Relaxed structures: Cmcm Nb2B3(111) on Fm-3m BaF2(111)

2 cells of Nb2B3(111) on 5 of BaF2(111), with [10-1] along [10-1]; the film is strained by −3.7% and −4.4% in the plane and +1.4% along its normal. The learned potential PET-MAD placed the film on the substrate, for up to three pairs of terminations. DFT then relaxed up to 6 Å on each side of the interface, with the rest of the substrate held and the rest of the film rigid, and the same atoms of each slab alone.

The strained slab of Cmcm Nb2B3(111) alone (72 B and 48 Nb atoms), relaxed in r2SCAN+rVV10:
120
Lattice="4.3524 0 0 -2.1762 18.8464 0 0 0 26.88" pbc="T T F"
B 0.575 9.19 6.802
B -0.513 18.613 6.802
B 0.574 7.533 7.019
Nb 2.766 8.375 7.035
B -0.514 16.956 7.019
Nb 1.677 17.798 7.035
B 2.746 0.879 7.444
B 1.658 10.303 7.444
B 2.725 2.534 7.658
B 1.637 11.957 7.658
Nb 0.565 1.624 7.808
Nb -0.523 11.048 7.808
B 1.625 6.599 7.994
B 0.537 16.022 7.994
Nb -0.56 6.005 8.345
Nb -1.648 15.428 8.345
B 3.799 3.587 8.446
B 2.711 13.01 8.446
Nb 1.613 4.267 8.598
Nb 0.525 13.69 8.598
B 3.744 0.058 9.054
B 2.656 9.481 9.054
Nb 0.501 8.627 9.192
Nb -0.587 18.051 9.192
B 2.654 7.748 9.271
B 1.565 17.171 9.271
B 0.451 2.778 9.889
B -0.637 12.201 9.889
Nb 2.64 1.901 10.024
Nb 1.552 11.324 10.024
B 0.453 1.044 10.085
B -0.635 10.467 10.085
B -0.653 6.963 10.503
B -1.741 16.386 10.503
Nb 1.52 6.248 10.613
Nb 0.432 15.672 10.613
Nb 3.676 4.52 10.844
Nb 2.588 13.943 10.844
B 1.491 3.802 10.921
B 0.403 13.225 10.921
B 1.479 0.312 11.357
B 0.391 9.736 11.357
Nb 2.566 8.877 11.455
Nb 1.478 18.301 11.455
B 0.379 8.009 11.576
B -0.709 17.432 11.576
B 2.524 3.015 12.18
B 1.436 12.438 12.18
Nb 0.346 2.147 12.304
Nb -0.743 11.57 12.304
B 2.511 1.293 12.403
B 1.423 10.716 12.403
B 1.403 7.202 12.831
B 0.315 16.625 12.831
Nb 3.576 6.511 12.915
Nb 2.488 15.935 12.915
Nb 1.382 4.766 13.139
Nb 0.293 14.19 13.139
B 3.554 4.077 13.223
B 2.466 13.501 13.223
B 3.535 0.565 13.649
B 2.447 9.988 13.649
Nb 0.266 9.132 13.754
Nb -0.822 18.555 13.754
B 2.436 8.256 13.863
B 1.348 17.679 13.863
B 0.226 3.274 14.476
B -0.863 12.697 14.476
Nb 2.395 2.4 14.586
Nb 1.307 11.823 14.586
B 0.214 1.543 14.69
B -0.874 10.966 14.69
B 3.454 7.461 15.116
B 2.366 16.884 15.116
Nb 1.274 6.761 15.199
Nb 0.186 16.184 15.199
Nb 3.432 5.024 15.424
Nb 2.344 14.448 15.424
B 1.252 4.323 15.513
B 0.164 13.746 15.513
B 1.236 0.815 15.937
B 0.148 10.238 15.937
Nb 2.318 9.387 16.042
Nb 1.23 18.81 16.042
B 0.133 8.505 16.154
B -0.955 17.928 16.154
B 2.281 3.529 16.774
B 1.193 12.952 16.774
Nb 0.094 2.655 16.851
Nb -0.994 12.078 16.851
B 2.284 1.798 16.972
B 1.196 11.222 16.972
B 1.173 7.718 17.419
B 0.085 17.141 17.419
Nb 3.335 6.992 17.482
Nb 2.247 16.415 17.482
Nb 1.145 5.293 17.703
Nb 0.057 14.716 17.703
B 3.33 4.576 17.819
B 2.242 13.999 17.819
Nb 1.102 0.222 18.256
Nb 0.014 9.646 18.256
B 3.279 1.068 18.357
B 2.191 10.491 18.357
B 2.181 8.782 18.539
B 1.093 18.206 18.539
Nb 2.143 2.922 19.048
Nb 1.055 12.345 19.048
B 0.015 2.043 19.203
B -1.073 11.466 19.203
B -0.025 3.733 19.263
B -1.113 13.156 19.263
B 3.248 7.944 19.632
B 2.16 17.367 19.632
Nb 1.052 7.294 19.773
Nb -0.036 16.717 19.773
B 1.066 4.864 20.023
Nb 3.226 5.545 19.998
B -0.022 14.287 20.023
Nb 2.137 14.968 19.998
